Relaxed structures from a DFT study of an adlayer of CO on Si-terminated Mo3Si(110)

They can include metastable forms and reference structures, such as a clean host or a free molecule. Learned potentials proposed many of the starting structures, and made any amorphous part.

A slab (C17Mo48O17Si24), relaxed in rev-vdW-DF2 with the first 32 atoms held:
106
Lattice="11.9807 0 0 -3.9936 11.2955 0 0 0 22.5" pbc="T T F"
Si 5.99 0 6
Si 9.984 1.412 6
Si 1.997 2.824 6
Si 5.99 4.236 6
Si -1.997 5.648 6
Si 1.997 7.06 6
Si 5.99 8.472 6
Si -1.997 9.884 6
Mo 0.499 0.706 6.865
Mo 3.494 0.706 6.865
Mo -0.499 3.53 6.865
Mo 8.486 3.53 6.865
Mo 4.493 6.354 6.865
Mo 7.488 6.354 6.865
Mo 0.499 9.178 6.865
Mo 3.494 9.178 6.865
Mo 7.987 0.706 7.729
Mo 5.99 2.118 7.729
Mo 3.994 3.53 7.729
Mo 1.997 4.942 7.729
Mo 0 6.354 7.729
Mo -1.997 7.766 7.729
Mo 7.987 9.178 7.729
Mo 5.99 10.589 7.729
Mo 1.498 2.118 8.594
Mo 10.483 2.118 8.594
Mo 6.489 4.942 8.594
Mo 9.485 4.942 8.594
Mo 2.496 7.766 8.594
Mo 5.491 7.766 8.594
Mo -1.498 10.589 8.594
Mo 1.498 10.589 8.594
Si 4.002 1.414 9.428
Si 7.985 2.827 9.444
Si -0.004 4.244 9.441
Si 7.983 7.061 9.438
Si -0.005 8.47 9.442
Si 3.991 9.876 9.439
Si 7.981 11.288 9.44
Si 3.997 5.662 9.464
Mo 9.468 0.636 10.306
Mo 6.529 0.771 10.294
Mo 5.432 3.499 10.348
Mo 2.53 3.56 10.296
Mo 1.488 6.278 10.309
Mo -1.472 6.436 10.318
Mo -2.576 9.141 10.317
Mo 6.539 9.21 10.335
Mo 2.018 0.675 11.095
Mo -0.013 2.124 11.106
Mo 9.991 3.535 11.135
Mo 8.025 4.945 11.1
Mo 0.018 10.585 11.128
Mo 5.992 6.368 11.155
Mo 3.978 7.802 11.206
Mo 1.994 9.193 11.154
Mo 4.371 1.946 12.196
Mo 7.531 2.241 12.21
Mo 0.478 4.802 12.228
Mo -0.412 7.864 12.234
Mo 4.4 10.536 12.203
Mo 3.66 4.994 12.305
Mo 8.384 7.565 12.355
Mo 7.652 10.804 12.38
Si 5.997 0.022 12.71
Si 9.902 1.464 12.704
Si -1.888 5.607 12.719
Si 1.935 7.043 12.721
Si -1.913 9.849 12.717
Si 2.044 2.851 12.75
Si 5.981 4.092 12.803
Si 6.08 8.748 12.818
C 0.79 1.113 12.901
C 7.226 5.977 12.921
C 4.56 6.719 12.926
O 6.821 5.251 13.948
O 1.266 1.756 13.97
C 4.267 1.839 14.193
C 7.402 2.373 14.204
C 0.545 4.649 14.22
C -0.487 7.737 14.225
C 4.418 10.737 14.197
C 3.668 4.669 14.28
O 4.758 6.964 14.255
C 8.495 7.718 14.337
C 1.658 10.615 14.419
C 7.562 10.678 14.362
C 10.317 1.954 14.477
C 9.652 5.122 14.491
C 5.58 8.088 14.548
C -1.589 10.386 14.49
C 2.263 7.272 14.585
O 4.216 1.745 15.349
O 4.441 10.896 15.348
O 7.33 2.451 15.362
O 3.659 4.529 15.428
O 0.58 4.576 15.381
O -0.548 7.638 15.384
O 8.556 7.78 15.489
O 1.487 10.174 15.463
O 7.564 10.691 15.519
O 10.49 2.196 15.581
O 9.468 4.888 15.595
O -1.428 10.591 15.604
O 2.254 7.338 15.724
O 5.776 8.378 15.688

A slab (C17Mo48O17Si24), relaxed in rev-vdW-DF2 with the first 32 atoms held:
106
Lattice="11.9807 0 0 -3.9936 11.2955 0 0 0 22.5" pbc="T T F"
Si 5.99 0 6
Si 9.984 1.412 6
Si 1.997 2.824 6
Si 5.99 4.236 6
Si -1.997 5.648 6
Si 1.997 7.06 6
Si 5.99 8.472 6
Si -1.997 9.884 6
Mo 0.499 0.706 6.865
Mo 3.494 0.706 6.865
Mo -0.499 3.53 6.865
Mo 8.486 3.53 6.865
Mo 4.493 6.354 6.865
Mo 7.488 6.354 6.865
Mo 0.499 9.178 6.865
Mo 3.494 9.178 6.865
Mo 7.987 0.706 7.729
Mo 5.99 2.118 7.729
Mo 3.994 3.53 7.729
Mo 1.997 4.942 7.729
Mo 0 6.354 7.729
Mo -1.997 7.766 7.729
Mo 7.987 9.178 7.729
Mo 5.99 10.589 7.729
Mo 1.498 2.118 8.594
Mo 10.483 2.118 8.594
Mo 6.489 4.942 8.594
Mo 9.485 4.942 8.594
Mo 2.496 7.766 8.594
Mo 5.491 7.766 8.594
Mo -1.498 10.589 8.594
Mo 1.498 10.589 8.594
Si 4.002 1.416 9.423
Si 7.982 2.828 9.437
Si -0.004 4.244 9.434
Si 7.984 7.066 9.442
Si -0.004 8.467 9.434
Si 3.991 9.873 9.444
Si 7.984 11.286 9.424
Si 3.996 5.662 9.463
Mo 9.443 0.651 10.289
Mo 6.531 0.772 10.305
Mo 2.54 3.578 10.284
Mo 1.472 6.284 10.313
Mo -1.475 6.44 10.333
Mo -2.543 9.123 10.308
Mo 5.44 3.489 10.356
Mo 6.538 9.215 10.357
Mo 2.002 0.701 11.121
Mo 0.008 2.113 11.129
Mo 10 3.514 11.136
Mo 8.031 4.94 11.095
Mo 1.982 9.195 11.146
Mo -0.006 10.592 11.124
Mo 5.991 6.363 11.153
Mo 3.976 7.798 11.21
Mo 4.381 1.926 12.217
Mo 7.557 2.25 12.204
Mo 0.45 4.81 12.235
Mo -0.415 7.894 12.236
Mo 4.403 10.552 12.2
Mo 7.625 10.767 12.231
Mo 3.648 4.975 12.313
Mo 8.388 7.574 12.35
Si 9.977 1.426 12.694
Si 1.981 2.78 12.701
Si -1.916 5.599 12.719
Si 1.932 7.051 12.715
Si -1.969 9.911 12.708
Si 1.997 11.291 12.709
Si 5.992 4.097 12.8
Si 6.09 8.774 12.819
C 7.231 5.979 12.912
C 4.559 6.711 12.923
O 6.827 5.255 13.944
C 4.476 1.871 14.214
C 7.464 2.397 14.198
C 0.481 4.851 14.229
O 4.772 6.957 14.248
C -0.489 7.794 14.229
C 7.595 10.735 14.226
C 4.441 10.753 14.193
C 3.647 4.677 14.293
C 8.507 7.761 14.33
C 1.673 10.592 14.422
C 10.318 1.978 14.459
C 1.625 2.249 14.467
C 9.611 5.144 14.495
C 5.592 8.088 14.539
C -1.552 10.409 14.467
C 2.278 7.313 14.567
O 4.476 10.911 15.344
O 4.516 1.813 15.375
O 7.425 2.49 15.357
O 3.624 4.54 15.441
O 0.506 4.878 15.394
O -0.54 7.723 15.389
O 7.6 10.75 15.388
O 10.503 2.275 15.549
O 8.572 7.846 15.48
O 1.545 10.19 15.488
O 1.45 1.984 15.568
O 9.428 4.951 15.606
O -1.336 10.628 15.571
O 2.28 7.41 15.705
O 5.788 8.378 15.678

A slab (C17Mo48O17Si24), relaxed in rev-vdW-DF2 with the first 32 atoms held:
106
Lattice="11.9807 0 0 -3.9936 11.2955 0 0 0 22.5" pbc="T T F"
Si 5.99 0 6
Si 9.984 1.412 6
Si 1.997 2.824 6
Si 5.99 4.236 6
Si -1.997 5.648 6
Si 1.997 7.06 6
Si 5.99 8.472 6
Si -1.997 9.884 6
Mo 0.499 0.706 6.865
Mo 3.494 0.706 6.865
Mo -0.499 3.53 6.865
Mo 8.486 3.53 6.865
Mo 4.493 6.354 6.865
Mo 7.488 6.354 6.865
Mo 0.499 9.178 6.865
Mo 3.494 9.178 6.865
Mo 7.987 0.706 7.729
Mo 5.99 2.118 7.729
Mo 3.994 3.53 7.729
Mo 1.997 4.942 7.729
Mo 0 6.354 7.729
Mo -1.997 7.766 7.729
Mo 7.987 9.178 7.729
Mo 5.99 10.589 7.729
Mo 1.498 2.118 8.594
Mo 10.483 2.118 8.594
Mo 6.489 4.942 8.594
Mo 9.485 4.942 8.594
Mo 2.496 7.766 8.594
Mo 5.491 7.766 8.594
Mo -1.498 10.589 8.594
Mo 1.498 10.589 8.594
Si 3.992 1.417 9.45
Si 7.983 2.808 9.442
Si 3.982 5.644 9.447
Si 7.989 7.077 9.441
Si 0.012 4.243 9.45
Si 0.001 8.484 9.472
Si 3.995 9.891 9.457
Si 7.978 11.285 9.451
Mo 9.482 0.643 10.331
Mo 6.527 0.735 10.326
Mo 5.436 3.517 10.323
Mo 2.505 3.601 10.34
Mo -1.457 6.401 10.281
Mo -2.554 9.137 10.305
Mo 1.478 6.293 10.351
Mo 6.516 9.239 10.358
Mo 2.005 0.691 11.105
Mo 0 2.112 11.085
Mo 9.983 3.543 11.095
Mo 8.016 4.944 11.088
Mo 6.005 6.361 11.081
Mo 3.99 7.77 11.091
Mo 1.979 9.184 11.157
Mo -0.003 10.623 11.216
Mo 4.393 2.064 12.195
Mo 7.584 2.234 12.184
Mo -0.38 7.798 12.327
Mo 0.429 4.685 12.404
Mo 3.663 5.15 12.375
Mo 8.349 7.619 12.381
Mo 4.382 10.373 12.37
Mo 7.593 10.83 12.406
Si -1.981 5.636 12.714
Si -2.017 9.814 12.732
Si 6.083 0.286 12.821
Si 9.857 1.376 12.797
Si 2.121 2.86 12.799
Si 6.01 4.103 12.79
Si 1.921 6.911 12.848
Si 6.084 8.604 12.835
C 0.864 1.046 12.912
C -0.852 3.18 12.899
C 7.333 5.901 12.884
C 4.817 6.742 12.89
C 3.151 8.827 12.924
C 0.498 9.557 12.951
O 10.642 2.524 13.948
O 6.866 5.224 13.928
O 5.287 7.419 13.917
O 2.712 8.111 13.941
O 1.346 1.705 13.955
C 4.205 2.124 14.199
C 7.66 2.355 14.187
C -0.392 7.51 14.308
O 0.71 9.817 14.27
C 0.645 4.573 14.382
C 3.695 5.155 14.374
C 8.242 7.783 14.362
C 4.52 10.312 14.361
C 7.399 10.944 14.384
C 9.649 5.131 14.52
C 1.6 10.911 14.543
C -1.771 10.255 14.577
O 7.703 2.427 15.343
O 4.078 2.173 15.351
O 0.717 4.469 15.531
O 3.75 5.214 15.524
O -0.43 7.366 15.455
O 8.17 7.847 15.515
O 4.57 10.215 15.508
O 7.347 11.06 15.533
O 9.517 4.925 15.633
O -1.802 10.486 15.692
O 1.852 11.187 15.673

A slab (C17Mo48O17Si24), relaxed in rev-vdW-DF2 with the first 32 atoms held:
106
Lattice="11.9807 0 0 -3.9936 11.2955 0 0 0 22.5" pbc="T T F"
Si 5.99 0 6
Si 9.984 1.412 6
Si 1.997 2.824 6
Si 5.99 4.236 6
Si -1.997 5.648 6
Si 1.997 7.06 6
Si 5.99 8.472 6
Si -1.997 9.884 6
Mo 0.499 0.706 6.865
Mo 3.494 0.706 6.865
Mo -0.499 3.53 6.865
Mo 8.486 3.53 6.865
Mo 4.493 6.354 6.865
Mo 7.488 6.354 6.865
Mo 0.499 9.178 6.865
Mo 3.494 9.178 6.865
Mo 7.987 0.706 7.729
Mo 5.99 2.118 7.729
Mo 3.994 3.53 7.729
Mo 1.997 4.942 7.729
Mo 0 6.354 7.729
Mo -1.997 7.766 7.729
Mo 7.987 9.178 7.729
Mo 5.99 10.589 7.729
Mo 1.498 2.118 8.594
Mo 10.483 2.118 8.594
Mo 6.489 4.942 8.594
Mo 9.485 4.942 8.594
Mo 2.496 7.766 8.594
Mo 5.491 7.766 8.594
Mo -1.498 10.589 8.594
Mo 1.498 10.589 8.594
Si 4.001 1.426 9.44
Si 3.98 5.625 9.435
Si 7.996 7.077 9.445
Si 3.989 9.888 9.444
Si 7.974 2.814 9.457
Si -0.006 4.233 9.478
Si 0.005 8.47 9.452
Si -3.991 11.292 9.455
Mo 6.481 0.744 10.327
Mo 9.478 0.652 10.318
Mo 5.425 3.508 10.333
Mo 1.485 6.303 10.311
Mo -1.477 6.416 10.308
Mo 6.562 9.211 10.332
Mo 2.544 3.567 10.358
Mo -2.544 9.142 10.359
Mo 2.004 0.715 11.078
Mo 7.999 4.936 11.1
Mo 5.987 6.353 11.067
Mo 3.989 7.773 11.051
Mo 0.008 10.58 11.085
Mo -0.014 2.114 11.166
Mo 9.946 3.509 11.208
Mo 1.987 9.158 11.261
Mo 7.477 2.203 12.196
Mo 4.454 10.445 12.169
Mo 4.329 1.938 12.343
Mo 0.494 4.787 12.312
Mo -0.491 7.884 12.303
Mo 3.707 5.125 12.408
Mo 8.283 7.594 12.383
Mo 7.714 10.75 12.381
Si -1.959 5.676 12.718
Si 1.969 6.901 12.733
Si 6.106 0.011 12.824
Si 9.745 1.231 12.809
Si 2.103 2.932 12.844
Si 5.993 4.12 12.796
Si 5.993 8.596 12.78
Si -1.976 9.786 12.829
C 3.383 0.221 12.908
C 0.749 1.125 12.936
C 7.292 5.898 12.899
C 4.665 6.849 12.904
C -0.856 3.373 12.952
C 1.464 8.591 13.246
O 6.821 5.234 13.946
O 5.156 7.502 13.94
O 1.272 1.778 13.953
O -1.11 10.895 13.962
C 7.365 2.374 14.202
C 4.563 10.286 14.174
C 4.219 2.098 14.339
O -1.028 3.095 14.272
C 0.721 4.984 14.3
C -0.828 7.954 14.266
C 3.849 5.078 14.403
C 8.069 7.736 14.36
C 7.837 10.639 14.373
C 10.215 1.888 14.545
O 1.589 9.142 14.492
C 9.662 5.282 14.563
C 1.738 10.547 14.577
O 7.285 2.498 15.349
O 4.642 10.181 15.323
O 0.828 5.11 15.442
O -0.962 7.977 15.416
O 4.097 2.161 15.483
O 3.949 5.134 15.549
O 7.913 7.731 15.504
O 7.954 10.639 15.519
O 1.736 11.073 15.649
O 10.038 1.557 15.672
O 9.403 5.211 15.669

A slab (C17Mo48O17Si24), relaxed in rev-vdW-DF2 with the first 32 atoms held:
106
Lattice="11.9807 0 0 -3.9936 11.2955 0 0 0 22.5" pbc="T T F"
Si 5.99 0 6
Si 9.984 1.412 6
Si 1.997 2.824 6
Si 5.99 4.236 6
Si -1.997 5.648 6
Si 1.997 7.06 6
Si 5.99 8.472 6
Si -1.997 9.884 6
Mo 0.499 0.706 6.865
Mo 3.494 0.706 6.865
Mo -0.499 3.53 6.865
Mo 8.486 3.53 6.865
Mo 4.493 6.354 6.865
Mo 7.488 6.354 6.865
Mo 0.499 9.178 6.865
Mo 3.494 9.178 6.865
Mo 7.987 0.706 7.729
Mo 5.99 2.118 7.729
Mo 3.994 3.53 7.729
Mo 1.997 4.942 7.729
Mo 0 6.354 7.729
Mo -1.997 7.766 7.729
Mo 7.987 9.178 7.729
Mo 5.99 10.589 7.729
Mo 1.498 2.118 8.594
Mo 10.483 2.118 8.594
Mo 6.489 4.942 8.594
Mo 9.485 4.942 8.594
Mo 2.496 7.766 8.594
Mo 5.491 7.766 8.594
Mo -1.498 10.589 8.594
Mo 1.498 10.589 8.594
Si -0.001 0.001 9.445
Si 3.99 5.635 9.444
Si 8.002 7.09 9.443
Si 4.013 9.91 9.437
Si 3.993 1.404 9.458
Si 7.984 2.817 9.451
Si -0.003 4.225 9.471
Si -0.017 8.486 9.452
Mo 6.52 0.746 10.334
Mo 9.482 0.651 10.331
Mo 5.429 3.509 10.335
Mo 2.531 3.584 10.347
Mo 1.5 6.284 10.306
Mo -1.46 6.41 10.294
Mo -2.552 9.164 10.344
Mo 6.522 9.233 10.34
Mo 2.004 0.695 11.094
Mo 8.024 4.952 11.093
Mo 6.009 6.371 11.076
Mo 4 7.782 11.068
Mo 1.977 9.175 11.053
Mo -0.004 2.111 11.153
Mo 9.97 3.523 11.207
Mo 0.012 10.595 11.275
Mo 7.522 2.253 12.193
Mo -0.407 7.81 12.186
Mo 4.351 2.042 12.279
Mo 0.542 4.744 12.334
Mo 7.645 10.776 12.348
Mo 3.68 5.166 12.369
Mo 8.359 7.622 12.383
Mo 4.364 10.379 12.383
Si -1.905 5.689 12.724
Si 6.153 0.15 12.769
Si 9.778 1.256 12.804
Si 2.106 2.84 12.834
Si 6 4.152 12.778
Si 1.897 7.029 12.765
Si 6.082 8.599 12.817
Si -1.955 9.768 12.837
C -0.825 3.355 12.949
C 7.339 5.919 12.89
C 4.785 6.781 12.887
C 3.068 8.87 12.889
C 0.824 1.025 12.954
C 0.413 11.225 13.251
O 6.863 5.248 13.931
O 5.262 7.45 13.916
O 2.619 8.181 13.93
O 1.306 1.673 13.993
C 7.328 2.416 14.187
C -0.246 7.753 14.189
C 4.194 2.304 14.254
O -1.008 3.086 14.274
C 0.833 4.832 14.318
C 7.495 10.618 14.339
C 3.756 5.223 14.367
C 8.249 7.748 14.376
C 4.405 10.335 14.386
C 10.174 1.93 14.548
O -0.053 10.927 14.501
C 9.762 5.291 14.579
C -1.339 10.35 14.595
O 7.191 2.501 15.334
O -0.174 7.676 15.343
O 4.115 2.381 15.406
O 0.956 4.874 15.465
O 3.858 5.332 15.509
O 8.145 7.745 15.524
O 4.351 10.249 15.531
O 7.385 10.55 15.481
O 9.924 1.644 15.676
O 9.567 5.25 15.7
O -1.822 10.178 15.673

A slab (C18Mo48O18Si24), relaxed in rev-vdW-DF2 with the first 32 atoms held:
108
Lattice="11.9807 0 0 -3.9936 11.2955 0 0 0 22.5" pbc="T T F"
Si 5.99 0 6
Si 9.984 1.412 6
Si 1.997 2.824 6
Si 5.99 4.236 6
Si -1.997 5.648 6
Si 1.997 7.06 6
Si 5.99 8.472 6
Si -1.997 9.884 6
Mo 0.499 0.706 6.865
Mo 3.494 0.706 6.865
Mo -0.499 3.53 6.865
Mo 8.486 3.53 6.865
Mo 4.493 6.354 6.865
Mo 7.488 6.354 6.865
Mo 0.499 9.178 6.865
Mo 3.494 9.178 6.865
Mo 7.987 0.706 7.729
Mo 5.99 2.118 7.729
Mo 3.994 3.53 7.729
Mo 1.997 4.942 7.729
Mo 0 6.354 7.729
Mo -1.997 7.766 7.729
Mo 7.987 9.178 7.729
Mo 5.99 10.589 7.729
Mo 1.498 2.118 8.594
Mo 10.483 2.118 8.594
Mo 6.489 4.942 8.594
Mo 9.485 4.942 8.594
Mo 2.496 7.766 8.594
Mo 5.491 7.766 8.594
Mo -1.498 10.589 8.594
Mo 1.498 10.589 8.594
Si 4.002 1.414 9.428
Si 7.985 2.826 9.444
Si -0.004 4.244 9.441
Si 7.983 7.062 9.437
Si -0.005 8.47 9.442
Si 3.991 9.876 9.439
Si 7.981 11.289 9.44
Si 3.996 5.662 9.464
Mo 9.468 0.636 10.306
Mo 6.528 0.771 10.294
Mo 5.432 3.499 10.348
Mo 2.529 3.56 10.296
Mo 1.487 6.278 10.31
Mo -1.472 6.437 10.318
Mo -2.575 9.142 10.317
Mo 6.538 9.21 10.335
Mo 2.018 0.676 11.095
Mo -0.014 2.124 11.106
Mo 9.991 3.535 11.136
Mo 8.025 4.946 11.098
Mo 0.018 10.585 11.128
Mo 5.992 6.368 11.153
Mo 3.978 7.802 11.206
Mo 1.994 9.193 11.154
Mo 4.37 1.947 12.197
Mo 7.53 2.241 12.21
Mo 0.476 4.803 12.229
Mo -0.413 7.865 12.235
Mo 4.398 10.536 12.204
Mo 3.659 4.995 12.304
Mo 8.384 7.567 12.354
Mo 7.651 10.805 12.381
Si 5.996 0.023 12.71
Si 9.901 1.464 12.705
Si -1.892 5.607 12.721
Si 1.934 7.044 12.721
Si -1.913 9.85 12.717
Si 2.043 2.852 12.75
Si 5.981 4.091 12.803
Si 6.079 8.749 12.817
C 0.789 1.114 12.902
C 7.228 5.979 12.918
C 4.564 6.718 12.925
O 6.824 5.25 13.941
O 1.264 1.758 13.971
C 4.266 1.843 14.194
C 7.4 2.37 14.205
C 0.544 4.651 14.221
C -0.486 7.74 14.227
C 4.414 10.732 14.198
C 3.662 4.67 14.278
O 4.763 6.962 14.256
C 8.499 7.727 14.335
C 1.653 10.618 14.419
C 7.556 10.682 14.362
C 10.312 1.959 14.477
C 9.652 5.129 14.5
C 5.586 8.085 14.546
C -1.594 10.389 14.491
C 2.264 7.276 14.584
O 4.436 10.888 15.349
O 4.216 1.752 15.35
O 7.325 2.443 15.363
O 3.649 4.531 15.426
O 0.58 4.579 15.381
O -0.544 7.644 15.386
O 8.565 7.798 15.486
O 1.477 10.18 15.464
O 7.556 10.697 15.519
O 10.482 2.205 15.58
O 9.483 4.902 15.606
O -1.438 10.598 15.604
O 2.261 7.345 15.723
O 5.783 8.374 15.687
C 6.417 5.516 17.235
O 5.565 5.684 17.963

A slab (C18Mo48O18Si24), relaxed in rev-vdW-DF2 with the first 32 atoms held:
108
Lattice="11.9807 0 0 -3.9936 11.2955 0 0 0 22.5" pbc="T T F"
Si 5.99 0 6
Si 9.984 1.412 6
Si 1.997 2.824 6
Si 5.99 4.236 6
Si -1.997 5.648 6
Si 1.997 7.06 6
Si 5.99 8.472 6
Si -1.997 9.884 6
Mo 0.499 0.706 6.865
Mo 3.494 0.706 6.865
Mo -0.499 3.53 6.865
Mo 8.486 3.53 6.865
Mo 4.493 6.354 6.865
Mo 7.488 6.354 6.865
Mo 0.499 9.178 6.865
Mo 3.494 9.178 6.865
Mo 7.987 0.706 7.729
Mo 5.99 2.118 7.729
Mo 3.994 3.53 7.729
Mo 1.997 4.942 7.729
Mo 0 6.354 7.729
Mo -1.997 7.766 7.729
Mo 7.987 9.178 7.729
Mo 5.99 10.589 7.729
Mo 1.498 2.118 8.594
Mo 10.483 2.118 8.594
Mo 6.489 4.942 8.594
Mo 9.485 4.942 8.594
Mo 2.496 7.766 8.594
Mo 5.491 7.766 8.594
Mo -1.498 10.589 8.594
Mo 1.498 10.589 8.594
Si 7.99 2.818 9.444
Si 3.987 5.64 9.443
Si 7.999 7.083 9.443
Si -0.007 8.473 9.444
Si 4.012 9.902 9.443
Si 0.009 0.013 9.463
Si 3.985 1.406 9.474
Si -0.003 4.226 9.474
Mo 9.482 0.653 10.328
Mo 6.52 0.755 10.298
Mo 5.435 3.517 10.308
Mo 1.504 6.297 10.309
Mo -1.461 6.399 10.298
Mo -2.546 9.158 10.328
Mo 6.529 9.234 10.335
Mo 2.537 3.587 10.354
Mo 8.008 4.936 11.089
Mo 6.003 6.365 11.072
Mo 4 7.782 11.072
Mo 1.985 9.195 11.089
Mo 2.005 0.7 11.169
Mo -0.008 2.124 11.169
Mo 9.948 3.519 11.198
Mo 0.002 10.552 11.197
Mo 7.486 2.222 12.193
Mo -0.401 7.799 12.193
Mo 4.328 2.079 12.321
Mo 0.517 4.774 12.321
Mo 3.669 5.191 12.378
Mo 8.336 7.586 12.362
Mo 4.372 10.39 12.362
Mo 7.633 10.794 12.365
Si 5.99 0.078 12.721
Si -1.923 5.674 12.721
Si 9.751 1.267 12.811
Si 6.001 4.15 12.774
Si 1.912 7.042 12.775
Si 6.087 8.61 12.799
Si -2.057 9.614 12.811
C 3.482 0.316 12.941
Si 2.084 2.948 12.862
C -0.864 3.39 12.941
C 7.322 5.892 12.886
C 4.801 6.791 12.887
C 3.114 8.869 12.887
C 0.773 1.093 12.974
O 6.847 5.229 13.937
O 5.279 7.467 13.911
O 2.647 8.201 13.938
O 1.255 1.775 13.989
C 7.36 2.409 14.186
C -0.187 7.737 14.187
O 3.295 0.052 14.269
C 4.296 2.382 14.303
O -1.05 3.125 14.27
C 0.814 4.843 14.303
C 8.186 7.733 14.346
C 4.562 10.303 14.346
C 3.736 5.284 14.373
C 7.545 10.668 14.352
C 10.164 1.951 14.548
C -1.548 10.233 14.547
C 9.762 5.315 14.593
C 1.754 10.974 14.592
O 7.252 2.501 15.337
O -0.067 7.662 15.338
O 4.277 2.513 15.451
O 0.944 4.867 15.452
O 3.829 5.415 15.514
O 8.043 7.737 15.491
O 4.614 10.177 15.491
O 7.514 10.622 15.501
O 9.942 1.653 15.679
O 9.583 5.325 15.717
O -1.753 9.923 15.678
O 1.822 10.806 15.716

A slab (C18Mo48O18Si24), relaxed in rev-vdW-DF2 with the first 32 atoms held:
108
Lattice="11.9807 0 0 -3.9936 11.2955 0 0 0 22.5" pbc="T T F"
Si 5.99 0 6
Si 9.984 1.412 6
Si 1.997 2.824 6
Si 5.99 4.236 6
Si -1.997 5.648 6
Si 1.997 7.06 6
Si 5.99 8.472 6
Si -1.997 9.884 6
Mo 0.499 0.706 6.865
Mo 3.494 0.706 6.865
Mo -0.499 3.53 6.865
Mo 8.486 3.53 6.865
Mo 4.493 6.354 6.865
Mo 7.488 6.354 6.865
Mo 0.499 9.178 6.865
Mo 3.494 9.178 6.865
Mo 7.987 0.706 7.729
Mo 5.99 2.118 7.729
Mo 3.994 3.53 7.729
Mo 1.997 4.942 7.729
Mo 0 6.354 7.729
Mo -1.997 7.766 7.729
Mo 7.987 9.178 7.729
Mo 5.99 10.589 7.729
Mo 1.498 2.118 8.594
Mo 10.483 2.118 8.594
Mo 6.489 4.942 8.594
Mo 9.485 4.942 8.594
Mo 2.496 7.766 8.594
Mo 5.491 7.766 8.594
Mo -1.498 10.589 8.594
Mo 1.498 10.589 8.594
Si 4.001 1.415 9.423
Si 7.982 2.826 9.436
Si -0.004 4.244 9.434
Si 7.984 7.066 9.441
Si -0.004 8.467 9.434
Si 3.991 9.872 9.445
Si 7.984 11.286 9.424
Si 3.996 5.661 9.463
Mo 9.443 0.65 10.289
Mo 6.53 0.771 10.306
Mo 2.54 3.576 10.284
Mo 1.472 6.282 10.313
Mo -1.475 6.438 10.333
Mo -2.543 9.122 10.308
Mo 5.44 3.488 10.356
Mo 6.538 9.214 10.358
Mo 2.001 0.699 11.121
Mo 0.007 2.111 11.129
Mo 9.999 3.513 11.136
Mo 8.031 4.939 11.092
Mo 1.981 9.193 11.146
Mo -0.006 10.59 11.124
Mo 5.991 6.362 11.152
Mo 3.976 7.797 11.211
Mo 4.38 1.924 12.217
Mo 7.556 2.248 12.205
Mo 0.448 4.807 12.236
Mo -0.416 7.891 12.237
Mo 4.402 10.55 12.2
Mo 7.624 10.765 12.232
Mo 3.647 4.973 12.313
Mo 8.388 7.572 12.35
Si 9.977 1.424 12.695
Si 1.98 2.778 12.7
Si -1.919 5.596 12.72
Si 1.931 7.049 12.716
Si -1.969 9.909 12.708
Si 1.996 11.289 12.709
Si 5.992 4.093 12.799
Si 6.089 8.773 12.82
C 7.232 5.977 12.909
C 4.562 6.707 12.922
O 6.83 5.25 13.939
C 4.471 1.864 14.214
C 7.458 2.392 14.199
C 0.481 4.841 14.23
O 4.777 6.951 14.248
C -0.489 7.784 14.229
C 4.436 10.746 14.194
C 7.592 10.728 14.226
C 3.645 4.67 14.29
C 8.508 7.755 14.33
C 1.668 10.581 14.417
C 10.308 1.968 14.465
C 1.618 2.237 14.463
C 9.611 5.135 14.499
C 5.593 8.084 14.538
C -1.557 10.399 14.47
C 2.276 7.3 14.568
O 4.467 10.9 15.345
O 4.509 1.802 15.375
O 7.413 2.48 15.357
O 3.62 4.53 15.438
O 0.507 4.864 15.395
O -0.54 7.708 15.389
O 7.594 10.74 15.389
O 8.575 7.842 15.48
O 1.535 10.171 15.479
O 1.435 1.971 15.563
O 10.484 2.259 15.558
O 9.448 4.936 15.612
O -1.347 10.614 15.577
O 2.285 7.389 15.706
O 5.789 8.373 15.679
C 6.44 5.544 17.239
O 5.537 5.629 17.919
